Relaxed structures: amorphous Ge49Te27Se24

A learned potential made each cell by melting and quenching, and DFT then relaxed it at 0 K.

A cell of the glass, with its volume free (49 Ge, 24 Se and 27 Te atoms), relaxed in r2SCAN+rVV10:
100
Lattice="14.1985 0 0 0 14.1985 0 0 0 14.1985" pbc="T T T"
Ge 7.485 5.554 0.13
Se 3.566 13.463 0.111
Se 10.596 0.313 0.496
Te 8.117 8.18 0.455
Te 4.283 6.005 0.693
Se 5.673 2.385 0.829
Se 11.682 5.885 0.965
Ge 2.677 9.139 1.034
Te 0.695 11.104 1.163
Se 5.558 10.81 1.749
Se 13.849 0.132 1.801
Ge 12.132 1.856 1.819
Ge 4.905 0.363 1.93
Te 1.063 7.062 1.896
Te 1.639 2.901 1.963
Ge 12.074 12.636 2.109
Ge 10.06 7.391 2.38
Ge 6.811 12.878 2.542
Se 11.551 9.345 2.623
Te 7.919 5.113 2.813
Ge 6.691 7.703 2.791
Ge 5.443 4.018 2.893
Ge 9.397 10.685 3.075
Ge 2.984 1.175 3.28
Te 9.222 0.574 3.945
Ge 13.859 8.254 3.961
Te 2.063 13.065 4.15
Ge 4.498 6.294 4.274
Ge 10.456 2.992 4.392
Te 12.619 5.927 4.377
Se 8.147 9.027 4.422
Se 12.312 12.937 4.683
Se 6.157 2.563 4.858
Te 3.497 8.903 4.853
Ge 13.929 10.913 4.891
Se 6.082 12.481 5.002
Ge 3.849 2.403 5.229
Ge 10.511 7.649 5.18
Ge 10.455 11.464 5.27
Te 2.548 4.683 5.447
Te 12.995 2.383 5.542
Se 6.279 6.343 5.969
Ge 3.875 12.948 6.036
Ge 1.242 8.226 6.078
Ge 7.713 14.069 6.072
Te 12.004 9.61 6.439
Ge 13.312 4.785 6.749
Te 9.253 3.034 6.884
Ge 5.261 9.024 6.966
Se 3.855 0.95 7.238
Ge 11.25 0.973 7.163
Se 9.695 6.914 7.377
Te 9.159 12.221 7.392
Te 1.023 10.597 7.457
Ge 10.907 4.932 7.712
Ge 4.969 5.284 7.747
Ge 3.66 11.008 7.652
Ge 6.32 1.391 7.824
Ge 1.477 6.32 7.817
Se 13.861 13.836 8.358
Te 3.766 7.578 8.74
Te 0.98 3.392 9.057
Te 7.245 5.317 9.414
Ge 12.189 11.923 9.371
Se 11.378 1.957 9.532
Se 13.963 7.227 9.551
Te 6.465 13.287 9.586
Ge 13.658 1.415 9.807
Se 10.528 9.698 9.837
Ge 4.042 12.155 9.892
Ge 5.878 3.139 10.068
Ge 11.228 4.496 10.193
Ge 13.651 5.057 10.409
Te 6.748 9.389 10.593
Se 2.709 13.966 10.652
Te 14.192 10.954 11.053
Se 10.79 13.226 11.136
Te 3.737 4.45 11.176
Ge 12.226 8.735 11.419
Te 10.086 6.78 11.502
Se 7.588 2.302 11.645
Ge 7.053 6.895 11.631
Ge 4.668 10.494 11.725
Ge 9.517 10.961 11.735
Ge 6.243 0.393 11.944
Te 14.12 0.952 12.444
Ge 4.59 6.631 12.361
Te 2.774 8.708 12.386
Ge 3.825 0.965 12.451
Se 10.792 3.244 12.489
Te 0.403 4.989 12.925
Ge 12.127 13.528 13.099
Ge 13.188 11.291 13.423
Se 11.161 10.002 13.519
Se 7.289 13.062 13.496
Ge 9.923 5.257 13.595
Ge 12.911 3.022 13.761
Ge 5.293 11.769 13.821
Ge 3.446 3.344 14.039
Ge 13.409 7.334 14.002

A cell of the glass, with its volume free (49 Ge, 24 Se and 27 Te atoms), relaxed in r2SCAN+rVV10:
100
Lattice="14.1309 0 0 0 14.1309 0 0 0 14.1309" pbc="T T T"
Ge 0.702 2.387 0.022
Ge 0.467 12.904 0.164
Ge 3.948 0.006 0.747
Ge 11.923 3.26 0.793
Te 9.753 7.907 0.841
Ge 4.698 10.395 0.755
Ge 5.109 2.388 0.876
Se 11.387 0.775 1.073
Ge 7.111 7.644 1.264
Se 6.436 5.327 1.469
Se 2.444 10.176 1.452
Te 8.251 11.889 1.78
Te 12.501 11.209 2.232
Ge 2.021 13.242 2.156
Ge 8.626 4.317 2.335
Ge 10.086 10.105 2.298
Te 7.447 1.805 2.35
Te 2.511 6.536 2.613
Te 1.256 1.677 2.699
Ge 5.748 10.795 2.947
Ge 0.13 4.937 3.045
Se 13.043 7.219 3.315
Ge 12.771 0.877 3.375
Se 6.724 8.61 3.426
Te 11.586 3.354 3.534
Ge 5.261 5.781 3.912
Ge 10.651 6.809 3.951
Se 4.151 3.511 4.207
Ge 3.678 10.154 4.394
Te 9.994 13.999 4.446
Te 1.798 12.089 4.526
Ge 8.041 12.127 4.602
Te 5.645 13.735 4.604
Ge 2.393 7.981 4.729
Ge 12.796 10.503 4.754
Te 10.25 9.515 4.891
Ge 14.038 8.351 5.314
Te 7.612 4.751 5.409
Ge 6.367 2.203 5.505
Te 0.453 4.535 5.757
Ge 14.075 1.781 5.958
Ge 8.311 7.307 6.051
Ge 3.086 4.446 6.185
Se 2.444 1.218 6.28
Ge 8.658 1.024 6.369
Se 3.656 6.777 6.443
Se 4.853 10.2 6.536
Te 12.505 12.491 6.478
Te 10.808 5.853 6.578
Ge 4.772 12.539 6.8
Ge 12.734 7.505 7.298
Se 10.312 2.354 7.574
Ge 2.526 13.294 7.59
Se 8.748 13.069 7.66
Se 5.567 2.289 7.944
Se 1.23 9.707 7.907
Ge 0.42 11.966 8.046
Ge 3.118 2.803 8.196
Ge 6.233 4.769 8.276
Se 7.34 7.708 8.252
Se 11.329 9.183 8.277
Se 14 1.577 8.454
Ge 13.685 5.814 8.894
Ge 8.164 10.071 8.871
Ge 11.959 0.1 9.064
Ge 5.621 13.051 9.095
Ge 9.91 7.251 9.198
Ge 9.126 2.149 9.641
Ge 12.798 3.468 9.619
Ge 7.779 14.117 9.614
Se 8.259 4.382 9.881
Se 1.639 6.687 9.906
Se 5.93 10.769 9.973
Te 3.359 13.894 10.016
Ge 0.857 8.969 10.199
Te 13.793 12.636 10.463
Te 4.705 5.427 10.623
Ge 11.088 10.983 11.02
Te 12.084 6.367 11.101
Se 0.561 3.439 11.23
Te 11.151 1.592 11.35
Te 9.024 8.999 11.308
Ge 12.718 8.966 11.293
Ge 3.437 3.145 11.441
Te 2.767 10.149 11.514
Te 8.744 13.06 11.759
Ge 6.899 4.693 12.109
Ge 0.662 5.728 12.218
Ge 7.133 10.921 12.232
Te 6.208 2.038 12.486
Se 2.077 0.403 13.245
Ge 12.448 13.803 13.238
Se 4.834 12.312 13.442
Te 5.345 8.261 13.541
Ge 1.214 10.617 13.547
Se 11.197 11.711 13.454
Te 13.646 8.669 13.728
Te 2.721 4.252 13.882
Ge 8.792 1.623 14
Se 9.615 4.007 14.016

A cell of the glass, with its volume free (49 Ge, 24 Se and 27 Te atoms), relaxed in r2SCAN+rVV10:
100
Lattice="14.1241 0 0 0 14.1241 0 0 0 14.1241" pbc="T T T"
Te 10.173 2.945 0.227
Ge 3.31 3.457 0.153
Te 4.608 7.4 0.193
Ge 11.163 12.47 0.281
Ge 2.166 0.999 0.368
Se 5.66 3.647 0.519
Ge 3.334 9.648 0.458
Se 0.287 6.714 0.703
Ge 0.877 9.075 0.684
Se 1.284 12.645 0.933
Se 4.961 13.162 0.851
Ge 7.378 13.183 1.016
Ge 10.779 9.101 1.133
Ge 8.874 11.168 1.686
Se 10.875 6.78 2.004
Ge 7.174 8.002 2.131
Ge 4.453 11.215 2.142
Te 13.143 10.029 2.276
Ge 4.115 6.428 2.584
Se 7.601 0.804 2.807
Te 2.776 4.184 2.774
Te 11.581 0.175 2.941
Ge 9.927 2.452 3.013
Ge 5.147 1.638 3.204
Ge 0.669 6.151 3.221
Se 1.215 1.295 3.271
Se 12.354 4.007 3.325
Ge 0.528 13.01 3.315
Te 6.572 10.345 3.438
Ge 7.767 4.408 3.53
Se 2.533 8.012 3.533
Ge 9.271 7.611 3.635
Se 6.098 6.493 3.924
Ge 13.201 1.896 4.142
Ge 12.913 8.116 4.266
Te 3.044 11.994 4.292
Ge 8.655 13.246 4.467
Te 10.651 9.471 4.862
Ge 4.351 0.101 5.109
Se 9.193 5.661 5.218
Ge 11.785 5.536 5.295
Te 6.026 3.222 5.363
Te 9.896 1.133 5.829
Te 0.127 9.969 5.79
Ge 2.613 8.581 6.104
Te 6.529 13.238 6.367
Ge 13.695 2.27 6.546
Se 1.877 2.934 6.57
Ge 7.519 1.531 6.799
Ge 0.937 13.039 6.902
Ge 2.761 0.701 7.039
Te 1.068 6.545 7.049
Se 8.178 9.39 7.269
Te 11.879 3.862 7.5
Te 4.965 7.036 7.665
Se 13.259 0.34 7.788
Se 11.44 11.662 7.912
Ge 13.958 8.706 8.154
Te 11.596 7.431 8.372
Ge 6.14 9.176 8.523
Se 4.681 11.067 8.59
Ge 6.266 4.752 8.762
Te 4.49 1.055 8.948
Ge 9.567 10.525 8.927
Ge 9.756 14.015 8.959
Se 8.526 5.754 9.076
Te 7.789 1.927 9.37
Ge 2.941 5.282 9.358
Ge 13.422 5.521 9.544
Te 1.215 12.181 9.487
Ge 13.022 10.734 9.63
Ge 2.809 9.86 9.703
Se 8.162 12.239 9.762
Te 1.113 3.081 10.085
Ge 10.088 3.5 10.287
Ge 10.509 8.725 10.406
Ge 8.532 7.319 10.845
Se 6.534 8.742 10.883
Te 11.284 0.99 11.033
Te 1.673 6.996 11.063
Te 5.185 5.178 11.177
Ge 3.532 2.148 11.252
Ge 0.211 0.225 11.639
Te 12.101 5.092 11.885
Ge 6.793 11.184 12.026
Se 10.806 11.567 12.105
Te 3.796 10.697 12.244
Se 2.715 0.02 12.265
Ge 6.093 2.816 12.327
Ge 8.514 3.742 12.355
Ge 0.249 3.867 12.464
Te 14.024 9.996 12.508
Ge 11.388 9.296 12.724
Se 7.814 0.053 12.985
Te 8.577 6.255 13.185
Ge 1.978 5.523 13.29
Ge 10.185 0.467 13.381
Ge 13.528 12.581 13.429
Se 13.944 1.83 13.759
Se 7.964 9.901 13.834

A cell of the glass, with its volume free (49 Ge, 24 Se and 27 Te atoms), relaxed in r2SCAN+rVV10:
100
Lattice="14.1294 0 0 0 14.1294 0 0 0 14.1294" pbc="T T T"
Ge 13.233 2.388 0.102
Ge 0.39 12.461 0.439
Te 3.78 7.731 0.503
Ge 6.746 12.873 0.914
Te 8.21 7.683 0.963
Ge 2.378 4.332 1.141
Te 1.293 1.874 1.545
Se 2.589 11.732 1.482
Ge 6.957 2.479 1.558
Ge 1.545 9.248 1.598
Te 0.627 6.216 1.656
Ge 9.693 3.264 1.762
Se 12.143 3.707 1.904
Se 5.304 0.4 2.34
Ge 9.509 5.787 2.266
Te 5.497 10.668 2.809
Se 4.073 4.517 2.947
Ge 4.487 6.927 2.973
Se 12.285 13.213 3.046
Te 11.751 7.089 3.222
Se 8.614 12.818 3.245
Ge 8.093 9.474 3.548
Ge 13.344 10.914 3.571
Ge 9.763 1.774 3.894
Ge 12.877 2.727 4.093
Se 7.945 5.338 4.056
Ge 6.723 7.365 4.094
Ge 6.856 14.094 4.157
Ge 14.092 0.355 4.301
Te 2.617 7.935 4.499
Se 0.29 4.499 4.684
Ge 10.138 8.407 4.807
Ge 10.479 13.569 4.821
Se 3.079 1.854 4.914
Se 7.635 1.973 5.089
Te 1.437 11.629 5.082
Se 10.803 3.563 5.295
Ge 5.451 10.6 5.414
Te 11.513 10.595 5.536
Ge 4.425 3.846 5.712
Ge 12.625 5.826 5.972
Se 7.815 10.33 6.08
Te 5.857 13.066 6.415
Ge 4.003 8.894 6.545
Se 12.997 0.186 6.589
Te 5.873 6.957 6.619
Ge 3.887 0.715 6.792
Ge 0.837 3.056 6.812
Te 0.054 7.906 6.879
Te 9.938 7.056 7.234
Ge 0.46 12.682 7.226
Se 2.579 4.872 7.26
Ge 11.128 2.308 7.562
Se 5.208 2.304 8.03
Ge 7.752 8.566 7.956
Ge 12.026 9.132 8.03
Ge 2.352 9.915 8.339
Ge 9.565 13.152 8.386
Ge 2.36 13.754 8.353
Te 12.924 4.219 8.451
Te 9.006 3.204 9.03
Ge 3.349 3.478 9.197
Te 13.784 11.148 9.179
Ge 0.481 6.582 9.317
Se 9.726 10.76 9.418
Te 3.913 11.97 9.476
Te 1.369 1.667 9.604
Ge 10.704 5.948 10.137
Te 11.585 14.119 10.064
Se 6.254 5.303 10.32
Te 7.528 13.81 10.275
Te 2.663 8.16 10.378
Te 12.603 7.931 10.589
Ge 3.841 5.509 10.766
Ge 9.51 1.465 10.926
Ge 7.931 11.221 11.106
Se 9.055 7.731 11.233
Te 5.782 9.452 11.191
Ge 11.497 11.533 11.167
Ge 1.957 10.963 11.727
Ge 13.278 3.328 11.846
Te 4.201 2.207 12.009
Ge 6.803 3.175 11.981
Se 0.875 5.064 12.112
Ge 6.843 6.981 12.18
Se 1.406 13.43 12.466
Te 11.096 4.817 12.735
Se 5.212 12.894 12.921
Ge 3.922 4.59 13.233
Ge 13.461 6.617 13.348
Te 9.394 11.19 13.306
Ge 10.235 8.451 13.351
Ge 9.894 2.159 13.478
Te 14.114 9.873 13.52
Ge 3.785 11.008 13.526
Ge 3.385 0.268 13.84
Se 7.693 0.938 13.863
Se 11.659 0.57 13.993
Se 6.337 4.482 14.114
Ge 5.721 9.543 14.119

A cell of the glass, with its volume free (49 Ge, 24 Se and 27 Te atoms), relaxed in r2SCAN+rVV10:
100
Lattice="14.2486 0 0 0 14.2486 0 0 0 14.2486" pbc="T T T"
Ge 1.53 1.482 0.01
Te 13.679 6.3 0.046
Se 8.857 4.233 0.288
Ge 11.174 7.162 0.456
Ge 10.157 1.964 0.561
Te 3.936 0.922 0.868
Se 11.599 9.413 1.129
Te 7.059 9.313 1.167
Ge 2.553 12.823 1.521
Ge 9.303 12.12 1.649
Ge 7.16 13.378 1.661
Ge 14.209 2.018 1.92
Ge 9.995 5.608 2.017
Te 3.74 6.87 2.023
Ge 4.918 10.49 1.996
Te 11.515 13.488 2.063
Ge 5.996 5.271 2.422
Se 7.906 1.316 2.503
Te 11.905 3.863 2.514
Te 1.811 3.963 2.502
Te 0.968 10.181 2.526
Ge 13.869 5.705 2.822
Ge 9.948 10.035 2.872
Ge 3.281 9.095 3.237
Ge 13.202 8.518 3.36
Te 5.439 12.564 3.531
Te 0.773 0.003 3.568
Ge 8.121 6.311 3.556
Ge 7.941 8.753 3.567
Ge 10.057 1.095 3.817
Ge 5.222 1.695 3.758
Ge 2.621 1.794 3.958
Se 11.696 10.213 4.584
Ge 12.163 12.74 4.663
Te 5.412 4.251 4.885
Se 9.634 13.176 5.123
Ge 2.798 5.069 5.417
Ge 14.039 5.515 5.62
Se 3.571 9.232 5.564
Ge 3.035 11.732 5.552
Ge 11.806 2.749 5.712
Ge 6.762 9.69 5.789
Ge 8.554 5.775 6.027
Se 14.213 7.983 5.979
Se 11.656 5.219 6.082
Se 5.77 1.068 6.248
Se 2.026 2.73 6.172
Se 9.348 2.402 6.374
Se 0.729 12.115 6.474
Ge 6.346 12.874 6.586
Se 6.548 7.236 6.722
Se 9.127 10.149 6.768
Ge 9.956 7.756 6.942
Ge 9.721 0.186 7.203
Ge 12.389 8.119 7.534
Ge 3.757 1.651 7.566
Se 4.246 12.203 7.757
Ge 12.214 2.417 8.157
Ge 0.485 5.039 8.151
Te 3.095 5.733 8.262
Te 12.125 10.638 8.346
Se 11.834 14.229 8.276
Ge 0.379 11.357 8.66
Ge 2.642 13.937 8.672
Te 6.98 3.567 8.931
Ge 7.158 7.78 9.048
Te 7.912 13.54 8.958
Ge 4.378 3.526 9.079
Se 2.009 9.677 9.069
Ge 8.643 10.904 9.14
Se 9.478 7.39 9.302
Se 6.405 10.02 9.263
Te 0.215 2.739 9.459
Se 10.563 3.445 9.599
Te 13.23 6.813 9.749
Se 0.113 13.064 10.28
Ge 10.653 10.124 10.68
Ge 0.965 8.375 10.758
Se 6.089 6.821 10.913
Te 4.024 0.103 11.047
Ge 10.451 0.755 10.98
Ge 7.308 4.775 11.229
Ge 3.929 2.733 11.403
Ge 11.982 4.239 11.485
Te 2.675 6.956 11.945
Ge 1.765 12.049 11.891
Te 11.429 12.454 11.944
Ge 9.646 5.072 12.321
Se 7.466 11.394 12.296
Te 14.112 9.903 12.527
Te 1.751 3.511 12.618
Te 12.198 1.887 12.819
Se 9.778 7.451 12.815
Te 8.408 0.762 13.026
Te 5.782 3.614 13.019
Ge 9.254 12.449 13.393
Ge 5.933 13.148 13.435
Te 4.002 11.066 13.888
Te 0.51 13.281 13.925
Ge 1.494 8.29 14.16

A cell of the glass, with its volume free (49 Ge, 24 Se and 27 Te atoms), relaxed in r2SCAN+rVV10:
100
Lattice="14.1135 0 0 0 14.1135 0 0 0 14.1135" pbc="T T T"
Ge 12.57 2.239 0.044
Te 8.632 3.126 0.179
Se 10.034 6.572 0.706
Ge 6.534 1.405 0.931
Se 0.606 8.519 1.195
Ge 7.775 7.012 1.305
Ge 5.902 5.231 1.363
Ge 1.78 10.686 1.545
Te 8.53 12.086 1.454
Te 3.941 13.519 1.49
Ge 13.715 11.988 1.876
Ge 10.664 13.684 1.923
Ge 13.37 5.587 1.98
Te 14.052 0.474 2.102
Se 12.051 3.354 2.249
Te 1.526 3.75 2.242
Ge 10.845 9.912 2.293
Se 5.678 10.148 2.421
Se 4.269 6.82 2.536
Se 5.801 3.206 2.605
Ge 9.661 3.166 2.608
Ge 12.66 8.085 2.565
Ge 7.13 8.414 3.284
Se 11.858 11.892 3.499
Se 9.245 5.138 3.826
Ge 2.626 5.537 3.779
Ge 3.288 0.105 3.909
Te 9.475 0.961 3.918
Ge 1.853 10.307 4.056
Ge 2.304 2.354 4.364
Te 9.447 9.02 4.489
Se 5.551 0.083 4.833
Ge 5.511 7.074 4.765
Ge 7 4.788 4.856
Te 13.708 8.975 4.9
Te 13.017 5.161 5.063
Ge 0.987 6.752 5.211
Te 1.472 12.644 5.191
Ge 4.698 11.707 5.532
Te 3.491 8.927 5.639
Se 0.423 1.858 5.742
Te 3.796 4.137 5.679
Ge 8.932 11.509 5.663
Se 7.491 2.75 6.23
Se 6.784 10.559 6.517
Ge 11.411 6.583 6.73
Se 7.961 6.267 6.879
Ge 5.457 1.412 7.013
Ge 12.649 11.608 7.078
Te 10.611 3.951 7.349
Te 11.92 0.122 7.543
Ge 0.726 3.453 7.509
Ge 1.411 5.841 7.467
Ge 6.04 7.609 7.844
Ge 2.106 10.545 7.795
Se 3.914 12.385 7.886
Te 10.196 10.793 8.029
Se 7.246 14.101 8.182
Ge 8.01 4.185 8.372
Ge 6.273 11.769 8.739
Ge 12.78 3.95 8.782
Ge 0.321 13.99 8.8
Te 13.315 6.587 8.87
Ge 9.708 8.095 8.869
Te 2.546 2.367 9.087
Se 5.217 5.547 9.159
Ge 3.007 6.431 9.31
Te 13.95 11.275 9.484
Se 7.404 8.726 9.673
Te 3.423 9.036 9.748
Ge 11.157 13.528 10.129
Ge 7.184 0.411 10.785
Te 9.707 1.67 10.785
Se 5.734 2.411 10.796
Ge 13.108 3.223 11.062
Ge 1.468 3.513 11.159
Te 13.438 0.602 11.299
Se 8.199 5.349 11.307
Ge 6.298 6.988 11.32
Te 10.948 8.497 11.304
Se 2.074 5.839 11.422
Te 8.963 11.722 11.661
Te 3.031 12.212 11.849
Ge 2.146 9.732 12.107
Te 5.868 11.735 12.159
Ge 10.158 6.205 12.325
Ge 11.789 4.327 12.874
Ge 13.722 8.989 12.975
Ge 5.183 2.54 13.113
Te 2.474 2.183 13.265
Se 4.918 4.967 13.354
Ge 8.178 13.656 13.375
Ge 10.28 1.097 13.508
Se 7.432 8.48 13.505
Se 13.414 5.945 13.62
Se 3.665 8.538 13.588
Te 12.59 11.54 13.606
Ge 9.869 10.241 13.832
Ge 5.558 9.89 14.096
Ge 1.658 13.713 14.069
